Relaxed structures from a DFT study of MgCp2 adsorbed on bare Cu(111)

They can include metastable forms and reference structures, such as a clean host or a free molecule. Learned potentials proposed many of the starting structures, and made any amorphous part.

A slab (C10Cu64H10Mg), relaxed in r2SCAN+rVV10 with the first 32 atoms held:
85
Lattice="10.07 0 0 -5.035 8.7209 0 0 0 27" pbc="T T F"
Cu 0 1.454 5
Cu 2.518 1.454 5
Cu 5.035 1.454 5
Cu 7.553 1.454 5
Cu -1.259 3.634 5
Cu 1.259 3.634 5
Cu 3.776 3.634 5
Cu 6.294 3.634 5
Cu -2.518 5.814 5
Cu 0 5.814 5
Cu 2.518 5.814 5
Cu 5.035 5.814 5
Cu -3.776 7.994 5
Cu -1.259 7.994 5
Cu 1.259 7.994 5
Cu 3.776 7.994 5
Cu 1.259 0.727 7.056
Cu 3.776 0.727 7.056
Cu 6.294 0.727 7.056
Cu 8.811 0.727 7.056
Cu 0 2.907 7.056
Cu 2.518 2.907 7.056
Cu 5.035 2.907 7.056
Cu 7.553 2.907 7.056
Cu -1.259 5.087 7.056
Cu 1.259 5.087 7.056
Cu 3.776 5.087 7.056
Cu 6.294 5.087 7.056
Cu -2.518 7.267 7.056
Cu 0 7.267 7.056
Cu 2.518 7.267 7.056
Cu 5.035 7.267 7.056
Cu 2.484 0.018 9.084
Cu 4.998 0.018 9.083
Cu 7.523 0.009 9.085
Cu 10.03 0.015 9.094
Cu 1.226 2.209 9.098
Cu 3.738 2.213 9.112
Cu 6.256 2.206 9.084
Cu 8.779 2.2 9.054
Cu -0.025 4.379 9.091
Cu 7.514 4.378 9.088
Cu 1.24 6.549 9.112
Cu -1.295 6.563 9.081
Cu 6.242 6.553 9.121
Cu 2.497 4.389 9.151
Cu 4.989 4.389 9.153
Cu 3.742 6.541 9.155
Cu -0.053 1.484 11.126
Cu 2.458 1.452 11.112
Cu 5.003 1.451 11.11
Cu 7.504 1.473 11.099
Cu 1.179 3.639 11.142
Cu 6.294 3.634 11.139
Cu -1.3 3.659 11.115
Cu -2.532 5.843 11.11
Cu -0.075 5.843 11.113
Cu -3.806 8.043 11.112
Cu -1.304 8.019 11.128
Cu 1.197 8.04 11.113
Cu 3.733 8.063 11.134
Cu 3.738 3.593 11.204
Cu 2.421 5.868 11.218
Cu 5.041 5.867 11.238
Mg 8.648 2.214 13.327
C 3.962 3.93 13.334
C 2.678 4.554 13.343
C 4.946 4.975 13.366
C 2.856 5.963 13.356
C 4.271 6.22 13.372
H 1.735 4.041 13.497
H 4.149 2.896 13.594
H 5.999 4.828 13.572
H 2.092 6.687 13.604
H 4.722 7.181 13.585
H 7.709 0.073 15.281
C 8.121 1.071 15.293
C -0.572 1.404 15.345
C 7.378 2.279 15.284
H 6.301 2.362 15.265
C -1.774 3.359 15.333
H 0.252 0.705 15.384
C -0.464 2.818 15.37
H 0.454 3.383 15.445
H -2.024 4.409 15.359

A slab (C10Cu64H10Mg), relaxed in r2SCAN+rVV10 with the first 32 atoms held:
85
Lattice="10.07 0 0 -5.035 8.7209 0 0 0 27" pbc="T T F"
Cu 0 1.454 5
Cu 2.518 1.454 5
Cu 5.035 1.454 5
Cu 7.553 1.454 5
Cu -1.259 3.634 5
Cu 1.259 3.634 5
Cu 3.776 3.634 5
Cu 6.294 3.634 5
Cu -2.518 5.814 5
Cu 0 5.814 5
Cu 2.518 5.814 5
Cu 5.035 5.814 5
Cu -3.776 7.994 5
Cu -1.259 7.994 5
Cu 1.259 7.994 5
Cu 3.776 7.994 5
Cu 1.259 0.727 7.056
Cu 3.776 0.727 7.056
Cu 6.294 0.727 7.056
Cu 8.811 0.727 7.056
Cu 0 2.907 7.056
Cu 2.518 2.907 7.056
Cu 5.035 2.907 7.056
Cu 7.553 2.907 7.056
Cu -1.259 5.087 7.056
Cu 1.259 5.087 7.056
Cu 3.776 5.087 7.056
Cu 6.294 5.087 7.056
Cu -2.518 7.267 7.056
Cu 0 7.267 7.056
Cu 2.518 7.267 7.056
Cu 5.035 7.267 7.056
Cu 4.997 4.375 9.045
Cu 2.487 0.024 9.082
Cu 5.021 0.014 9.125
Cu 10.026 0.011 9.109
Cu 1.218 2.195 9.102
Cu 3.744 2.191 9.079
Cu 6.267 2.19 9.109
Cu 8.766 2.194 9.114
Cu -0.031 4.379 9.088
Cu 2.478 4.39 9.08
Cu 7.514 4.381 9.095
Cu -1.296 6.561 9.098
Cu 1.225 6.578 9.127
Cu 3.745 6.569 9.112
Cu 6.258 6.554 9.095
Cu 7.524 0.018 9.171
Cu -0.028 1.487 11.128
Cu 2.47 1.476 11.135
Cu 4.956 1.507 11.132
Cu 3.714 3.65 11.078
Cu -1.297 3.692 11.11
Cu 1.212 3.657 11.13
Cu 6.231 3.686 11.11
Cu -0.063 5.827 11.115
Cu 2.477 5.803 11.134
Cu 5.013 5.798 11.119
Cu -3.778 8.006 11.107
Cu -1.322 8.014 11.119
Cu 7.501 1.539 11.192
Cu -2.564 5.836 11.157
Cu 1.19 8.004 11.236
Cu 3.802 7.975 11.197
C 8.689 0.621 13.317
C 7.387 1.201 13.319
Mg 4.78 4.185 13.34
C 3.519 7.928 13.337
C 6.435 0.127 13.357
C 2.116 7.624 13.362
H -0.455 1.164 13.477
H 5.38 0.237 13.574
H 7.176 2.226 13.586
H 1.694 6.649 13.568
H 4.31 7.235 13.587
C 5.092 3.032 15.349
H 7.135 3.937 15.278
C 6.062 4.066 15.294
C 5.379 5.307 15.304
H 5.844 6.283 15.294
H 5.297 1.972 15.382
H 2.865 3.116 15.446
C 3.81 3.635 15.391
C 3.987 5.041 15.365
H 3.202 5.781 15.415

A slab (C10Cu64H10Mg), relaxed in r2SCAN+rVV10 with the first 32 atoms held:
85
Lattice="10.07 0 0 -5.035 8.7209 0 0 0 27" pbc="T T F"
Cu 0 1.454 5
Cu 2.518 1.454 5
Cu 5.035 1.454 5
Cu 7.553 1.454 5
Cu -1.259 3.634 5
Cu 1.259 3.634 5
Cu 3.776 3.634 5
Cu 6.294 3.634 5
Cu -2.518 5.814 5
Cu 0 5.814 5
Cu 2.518 5.814 5
Cu 5.035 5.814 5
Cu -3.776 7.994 5
Cu -1.259 7.994 5
Cu 1.259 7.994 5
Cu 3.776 7.994 5
Cu 1.259 0.727 7.056
Cu 3.776 0.727 7.056
Cu 6.294 0.727 7.056
Cu 8.811 0.727 7.056
Cu 0 2.907 7.056
Cu 2.518 2.907 7.056
Cu 5.035 2.907 7.056
Cu 7.553 2.907 7.056
Cu -1.259 5.087 7.056
Cu 1.259 5.087 7.056
Cu 3.776 5.087 7.056
Cu 6.294 5.087 7.056
Cu -2.518 7.267 7.056
Cu 0 7.267 7.056
Cu 2.518 7.267 7.056
Cu 5.035 7.267 7.056
Cu 2.478 0.019 9.087
Cu 4.997 0.024 9.094
Cu 7.518 0.022 9.092
Cu 10.034 0.021 9.092
Cu 1.223 2.207 9.101
Cu 3.741 2.201 9.093
Cu 6.256 2.203 9.097
Cu 8.773 2.204 9.1
Cu -0.034 4.383 9.134
Cu 2.478 4.379 9.1
Cu 5 4.386 9.088
Cu 7.518 4.381 9.098
Cu -1.292 6.561 9.1
Cu 1.218 6.563 9.101
Cu 3.74 6.563 9.093
Cu 6.255 6.564 9.091
Cu -0.048 1.47 11.113
Cu 2.481 1.469 11.118
Cu 4.989 1.482 11.136
Cu 7.499 1.478 11.126
Cu -1.324 3.654 11.141
Cu 3.748 3.658 11.115
Cu 6.239 3.661 11.125
Cu -2.579 5.849 11.111
Cu 2.482 5.85 11.109
Cu 4.988 5.843 11.131
Cu -3.824 8.023 11.13
Cu -1.31 8.035 11.12
Cu 1.214 8.037 11.118
Cu 3.73 8.023 11.131
Cu 1.236 3.646 11.155
Cu -0.052 5.864 11.152
H 1.888 5.874 13.737
H 2.056 3.185 13.799
C 1.143 3.764 13.8
C 1.054 5.186 13.773
C -0.323 5.542 13.829
H -0.719 6.548 13.844
H -0.45 2.198 13.918
C -0.181 3.245 13.882
H -2.163 4.274 13.948
C -1.085 4.34 13.898
Mg 0.22 4.465 15.842
C 1.55 4.609 17.727
H 2.626 4.679 17.67
C 0.644 5.701 17.747
H 0.909 6.747 17.709
H 1.196 2.409 17.837
C 0.795 3.411 17.815
C -0.671 5.178 17.848
C -0.578 3.763 17.89
H -1.582 5.755 17.901
H -1.405 3.074 17.981

A slab (C10Cu64H10Mg), relaxed in r2SCAN+rVV10 with the first 32 atoms held:
85
Lattice="10.07 0 0 -5.035 8.7209 0 0 0 27" pbc="T T F"
Cu 0 1.454 5
Cu 2.518 1.454 5
Cu 5.035 1.454 5
Cu 7.553 1.454 5
Cu -1.259 3.634 5
Cu 1.259 3.634 5
Cu 3.776 3.634 5
Cu 6.294 3.634 5
Cu -2.518 5.814 5
Cu 0 5.814 5
Cu 2.518 5.814 5
Cu 5.035 5.814 5
Cu -3.776 7.994 5
Cu -1.259 7.994 5
Cu 1.259 7.994 5
Cu 3.776 7.994 5
Cu 1.259 0.727 7.056
Cu 3.776 0.727 7.056
Cu 6.294 0.727 7.056
Cu 8.811 0.727 7.056
Cu 0 2.907 7.056
Cu 2.518 2.907 7.056
Cu 5.035 2.907 7.056
Cu 7.553 2.907 7.056
Cu -1.259 5.087 7.056
Cu 1.259 5.087 7.056
Cu 3.776 5.087 7.056
Cu 6.294 5.087 7.056
Cu -2.518 7.267 7.056
Cu 0 7.267 7.056
Cu 2.518 7.267 7.056
Cu 5.035 7.267 7.056
Cu 2.488 0.014 9.099
Cu 4.995 0.04 9.12
Cu 7.522 0.025 9.087
Cu 10.038 0.017 9.09
Cu 1.224 2.219 9.114
Cu 3.758 2.195 9.118
Cu 6.247 2.192 9.126
Cu 8.769 2.203 9.103
Cu -0.021 4.37 9.116
Cu 2.458 4.377 9.126
Cu 4.999 4.384 9.084
Cu 7.528 4.384 9.093
Cu -1.301 6.566 9.073
Cu 1.231 6.554 9.051
Cu 3.735 6.559 9.103
Cu 6.256 6.561 9.096
Cu -0.055 1.458 11.097
Cu 2.476 1.456 11.088
Cu 7.514 1.471 11.145
Cu -1.308 3.663 11.129
Cu 3.742 3.683 11.087
Cu 6.26 3.693 11.094
Cu 4.992 5.847 11.129
Cu -2.559 5.85 11.13
Cu -0.058 5.862 11.059
Cu -3.818 8.016 11.13
Cu 1.239 8 11.064
Cu 3.743 8.014 11.137
Cu 2.463 5.863 11.155
Cu -1.295 8.001 11.167
Cu 4.993 1.468 11.283
Cu 1.221 3.669 11.291
H 1.471 2.439 13.242
H 4.837 2.7 13.25
Mg 0.654 6.873 13.336
C 5.121 1.689 13.535
H 7.356 1.835 13.541
C 1.211 3.447 13.56
H -1.02 3.333 13.658
C 6.461 1.282 13.802
C -0.108 3.858 13.906
H 3.177 0.832 14.217
C 4.255 0.769 14.18
H 3.197 4.282 14.152
C 2.119 4.351 14.175
C 6.422 0.124 14.589
C -0.019 5.001 14.709
C 0.01 8.535 14.839
C 1.374 5.3 14.889
H 2.25 8.364 15.032
H -0.852 5.48 15.207
H -0.358 7.797 15.541
H 1.783 6.033 15.575

The free adsorbate (C10H10Mg), relaxed in r2SCAN+rVV10:
21
C10H10Mg
Mg -0.008 -0.001 -0.013
C -1.104 -1.977 0.515
C 0.137 -1.974 1.2
C 1.172 -1.989 0.232
C 0.571 -2 -1.052
C -0.836 -1.993 -0.877
H -2.082 -1.982 0.973
H 0.27 -1.974 2.272
H 2.233 -2.002 0.436
H 1.094 -2.026 -1.997
H -1.573 -2.013 -1.666
C 1.156 1.972 0.38
C 0.73 1.985 -0.972
C -0.688 2 -0.984
C -1.138 1.997 0.361
C 0.002 1.98 1.203
H 2.18 1.97 0.722
H 1.372 1.996 -1.84
H -1.314 2.028 -1.863
H -2.167 2.019 0.686
H -0.006 1.984 2.283

A slab (C10Cu64H10Mg), relaxed in rev-vdW-DF2 with the first 32 atoms held:
85
Lattice="10.204 0 0 -5.102 8.8369 0 0 0 27.3591" pbc="T T F"
Cu 0 1.473 5.066
Cu 2.551 1.473 5.066
Cu 5.102 1.473 5.066
Cu 7.653 1.473 5.066
Cu -1.276 3.682 5.066
Cu 1.276 3.682 5.066
Cu 3.826 3.682 5.066
Cu 6.378 3.682 5.066
Cu -2.551 5.891 5.066
Cu 0 5.891 5.066
Cu 2.551 5.891 5.066
Cu 5.102 5.891 5.066
Cu -3.826 8.1 5.066
Cu -1.276 8.1 5.066
Cu 1.276 8.1 5.066
Cu 3.826 8.1 5.066
Cu 1.276 0.737 7.15
Cu 3.826 0.737 7.15
Cu 6.378 0.737 7.15
Cu 8.928 0.737 7.15
Cu 0 2.946 7.15
Cu 2.551 2.946 7.15
Cu 5.102 2.946 7.15
Cu 7.653 2.946 7.15
Cu -1.276 5.155 7.15
Cu 1.276 5.155 7.15
Cu 3.826 5.155 7.15
Cu 6.378 5.155 7.15
Cu -2.551 7.364 7.15
Cu 0 7.364 7.15
Cu 2.552 7.364 7.15
Cu 5.102 7.364 7.15
Cu 2.524 0.011 9.216
Cu 5.062 0.04 9.239
Cu 7.625 0.023 9.203
Cu 10.174 0.016 9.207
Cu 1.242 2.25 9.233
Cu 3.809 2.223 9.235
Cu 6.329 2.22 9.245
Cu 8.891 2.233 9.216
Cu -0.019 4.428 9.237
Cu 2.492 4.435 9.246
Cu 5.07 4.441 9.202
Cu 7.63 4.44 9.211
Cu 1.25 6.64 9.171
Cu 3.787 6.645 9.224
Cu 6.342 6.646 9.215
Cu -1.316 6.652 9.191
Cu -0.052 1.477 11.244
Cu 2.511 1.473 11.228
Cu 3.798 3.731 11.227
Cu 6.348 3.734 11.247
Cu -0.056 5.938 11.207
Cu 1.263 8.111 11.21
Cu 7.62 1.492 11.277
Cu -1.319 3.708 11.277
Cu -2.589 5.924 11.279
Cu 2.499 5.941 11.311
Cu 5.062 5.922 11.28
Cu -3.866 8.12 11.278
Cu -1.308 8.106 11.317
Cu 3.794 8.122 11.287
Cu 5.063 1.482 11.442
Cu 1.244 3.719 11.444
H 1.551 2.505 13.449
H 4.735 2.703 13.446
Mg 0.602 7.027 13.49
C 5.037 1.691 13.736
C 1.247 3.518 13.732
H -0.988 3.308 13.837
H 7.272 1.901 13.851
C 6.376 1.322 14.077
C -0.094 3.887 14.067
C 4.161 0.733 14.325
H 3.073 0.764 14.31
H 3.208 4.443 14.319
C 2.12 4.475 14.328
C 6.33 0.151 14.85
C -0.051 5.057 14.841
C 1.333 5.417 15.018
C -0.157 8.627 15.018
H -0.91 5.519 15.328
H 2.084 8.528 15.345
H 1.716 6.169 15.709
H -0.544 7.872 15.704

A slab (C10Cu64H10Mg), relaxed in vdW-DF2 with the first 32 atoms held:
85
Lattice="10.6168 0 0 -5.3084 9.1944 0 0 0 28.4661" pbc="T T F"
Cu 0 1.533 5.271
Cu 2.655 1.533 5.271
Cu 5.308 1.533 5.271
Cu 7.963 1.533 5.271
Cu -1.327 3.831 5.271
Cu 1.327 3.831 5.271
Cu 3.981 3.831 5.271
Cu 6.636 3.831 5.271
Cu -2.655 6.13 5.271
Cu 0 6.13 5.271
Cu 2.655 6.13 5.271
Cu 5.308 6.13 5.271
Cu -3.981 8.428 5.271
Cu -1.327 8.428 5.271
Cu 1.327 8.428 5.271
Cu 3.981 8.428 5.271
Cu 1.327 0.766 7.439
Cu 3.981 0.766 7.439
Cu 6.636 0.766 7.439
Cu 9.289 0.766 7.439
Cu 0 3.065 7.439
Cu 2.655 3.065 7.439
Cu 5.308 3.065 7.439
Cu 7.963 3.065 7.439
Cu -1.327 5.363 7.439
Cu 1.327 5.363 7.439
Cu 3.981 5.363 7.439
Cu 6.636 5.363 7.439
Cu -2.655 7.662 7.439
Cu 0 7.662 7.439
Cu 2.655 7.662 7.439
Cu 5.308 7.662 7.439
Cu 1.307 6.902 9.545
Cu 2.638 0.002 9.582
Cu 5.284 0.028 9.616
Cu 7.937 0.011 9.58
Cu 10.595 0.009 9.575
Cu 1.301 2.334 9.602
Cu 3.973 2.306 9.601
Cu 6.597 2.302 9.612
Cu 9.263 2.315 9.579
Cu -0.01 4.608 9.616
Cu 2.604 4.609 9.615
Cu 5.286 4.614 9.571
Cu 7.948 4.612 9.576
Cu -1.354 6.908 9.568
Cu 3.949 6.906 9.595
Cu 6.609 6.908 9.585
Cu -0.038 1.525 11.704
Cu 2.63 1.517 11.679
Cu 7.948 1.541 11.726
Cu -1.359 3.841 11.726
Cu 3.97 3.868 11.683
Cu 6.622 3.868 11.71
Cu -2.68 6.145 11.736
Cu 5.285 6.146 11.74
Cu -0.041 6.172 11.708
Cu -4.006 8.435 11.738
Cu 1.33 8.412 11.704
Cu 3.969 8.438 11.745
Cu 2.619 6.166 11.775
Cu -1.35 8.421 11.776
Cu 5.288 1.528 11.86
Cu 1.312 3.847 11.875
H 1.684 2.642 14.141
Mg 0.719 7.238 14.085
H 4.97 2.64 14.15
C 5.276 1.659 14.486
C 1.392 3.627 14.479
H 7.505 1.853 14.589
H -0.839 3.458 14.604
C 6.616 1.274 14.792
C 0.058 4.025 14.803
H 3.322 0.691 14.976
C 4.401 0.66 14.995
C 2.283 4.613 14.986
H 3.362 4.569 14.958
C 6.578 0.043 15.479
C 0.118 5.25 15.496
C 1.514 5.623 15.615
C -0.121 8.85 15.611
H -0.717 5.729 15.988
H 2.114 8.77 15.968
H 1.911 6.379 16.28
H -0.504 8.085 16.274

A slab (C10Cu64H10Mg), relaxed in rev-vdW-DF2 with the first 32 atoms held:
85
Lattice="10.204 0 0 -5.102 8.8369 0 0 0 27.3591" pbc="T T F"
Cu 0 1.473 5.066
Cu 2.551 1.473 5.066
Cu 5.102 1.473 5.066
Cu 7.653 1.473 5.066
Cu -1.276 3.682 5.066
Cu 1.276 3.682 5.066
Cu 3.826 3.682 5.066
Cu 6.378 3.682 5.066
Cu -2.551 5.891 5.066
Cu 0 5.891 5.066
Cu 2.551 5.891 5.066
Cu 5.102 5.891 5.066
Cu -3.826 8.1 5.066
Cu -1.276 8.1 5.066
Cu 1.276 8.1 5.066
Cu 3.826 8.1 5.066
Cu 1.276 0.737 7.15
Cu 3.826 0.737 7.15
Cu 6.378 0.737 7.15
Cu 8.928 0.737 7.15
Cu 0 2.946 7.15
Cu 2.551 2.946 7.15
Cu 5.102 2.946 7.15
Cu 7.653 2.946 7.15
Cu -1.276 5.155 7.15
Cu 1.276 5.155 7.15
Cu 3.826 5.155 7.15
Cu 6.378 5.155 7.15
Cu -2.551 7.364 7.15
Cu 0 7.364 7.15
Cu 2.552 7.364 7.15
Cu 5.102 7.364 7.15
Cu 2.521 0.016 9.203
Cu 5.066 0.016 9.2
Cu 7.623 0.013 9.205
Cu 10.167 0.011 9.206
Cu 1.248 2.237 9.207
Cu 3.792 2.244 9.232
Cu 6.343 2.233 9.207
Cu 8.896 2.228 9.173
Cu -0.027 4.437 9.206
Cu 7.615 4.436 9.207
Cu -1.308 6.65 9.2
Cu 1.263 6.634 9.238
Cu 6.328 6.638 9.235
Cu 5.054 4.446 9.273
Cu 2.533 4.45 9.273
Cu 3.79 6.626 9.274
Cu -0.043 1.497 11.253
Cu 2.496 1.471 11.258
Cu 5.075 1.469 11.259
Cu 7.611 1.495 11.264
Cu -1.316 3.706 11.266
Cu 1.194 3.683 11.272
Cu 6.378 3.683 11.281
Cu -2.561 5.917 11.258
Cu -0.069 5.92 11.26
Cu -3.853 8.146 11.257
Cu -1.316 8.124 11.28
Cu 1.216 8.145 11.26
Cu 3.785 8.171 11.269
Cu 3.783 3.64 11.356
Cu 2.464 5.941 11.391
Cu 5.111 5.948 11.369
Mg 8.899 2.221 13.476
C 3.635 3.987 13.513
C 4.878 4.695 13.535
C 2.581 4.97 13.548
C 4.606 6.094 13.531
C 3.171 6.259 13.553
H 5.857 4.242 13.691
H 1.531 4.751 13.737
H 3.512 2.938 13.783
H 5.326 6.873 13.78
H 2.654 7.192 13.772
C 9.121 0.952 15.438
H 1.026 1.712 15.402
C -0.041 1.921 15.434
H 4.151 8.709 15.417
H 6.892 1.181 15.542
C 7.878 1.641 15.507
C 8.152 3.037 15.546
C -0.64 3.21 15.502
H -0.114 4.161 15.544
H 7.414 3.832 15.633

A slab (C10Cu64H10Mg), relaxed in vdW-DF2 with the first 32 atoms held:
85
Lattice="10.6168 0 0 -5.3084 9.1944 0 0 0 28.4661" pbc="T T F"
Cu 0 1.533 5.271
Cu 2.655 1.533 5.271
Cu 5.308 1.533 5.271
Cu 7.963 1.533 5.271
Cu -1.327 3.831 5.271
Cu 1.327 3.831 5.271
Cu 3.981 3.831 5.271
Cu 6.636 3.831 5.271
Cu -2.655 6.13 5.271
Cu 0 6.13 5.271
Cu 2.655 6.13 5.271
Cu 5.308 6.13 5.271
Cu -3.981 8.428 5.271
Cu -1.327 8.428 5.271
Cu 1.327 8.428 5.271
Cu 3.981 8.428 5.271
Cu 1.327 0.766 7.439
Cu 3.981 0.766 7.439
Cu 6.636 0.766 7.439
Cu 9.289 0.766 7.439
Cu 0 3.065 7.439
Cu 2.655 3.065 7.439
Cu 5.308 3.065 7.439
Cu 7.963 3.065 7.439
Cu -1.327 5.363 7.439
Cu 1.327 5.363 7.439
Cu 3.981 5.363 7.439
Cu 6.636 5.363 7.439
Cu -2.655 7.662 7.439
Cu 0 7.662 7.439
Cu 2.655 7.662 7.439
Cu 5.308 7.662 7.439
Cu 9.265 2.312 9.539
Cu 2.638 0.01 9.569
Cu 5.282 0.011 9.567
Cu 7.937 0.013 9.574
Cu 10.589 0.008 9.572
Cu 1.306 2.318 9.572
Cu 3.957 2.337 9.61
Cu 6.612 2.314 9.575
Cu -0.025 4.612 9.573
Cu 2.648 4.623 9.649
Cu 7.936 4.61 9.574
Cu -1.35 6.915 9.566
Cu 1.323 6.898 9.601
Cu 6.591 6.898 9.609
Cu 5.26 4.626 9.668
Cu 3.957 6.887 9.653
Cu -0.028 1.547 11.724
Cu 2.615 1.518 11.713
Cu 5.299 1.515 11.714
Cu 7.936 1.547 11.746
Cu -1.354 3.846 11.745
Cu 1.25 3.817 11.707
Cu 6.654 3.82 11.713
Cu -2.64 6.146 11.713
Cu -0.05 6.151 11.722
Cu -1.348 8.441 11.744
Cu -3.986 8.473 11.712
Cu 1.284 8.46 11.723
Cu 3.955 8.498 11.709
Cu 3.936 3.771 11.843
Cu 2.573 6.171 11.819
Cu 5.35 6.2 11.846
Mg -1.312 2.292 13.964
C 3.724 4.185 14.237
C 5.045 4.718 14.25
C 4.959 6.141 14.239
H 5.955 4.143 14.342
C 2.807 5.297 14.291
C 3.562 6.49 14.297
H 3.463 3.154 14.43
H 1.74 5.221 14.44
H 5.777 6.818 14.437
H 3.172 7.487 14.437
H 0.2 0.457 15.934
H 0.928 3.055 15.948
C 8.722 1.244 16.012
C -0.47 1.304 15.953
C -0.085 2.679 15.959
C -1.272 3.47 16.021
H 8.125 0.345 16.053
C 8.226 2.583 16.054
H 7.188 2.871 16.136
H -1.316 4.548 16.064
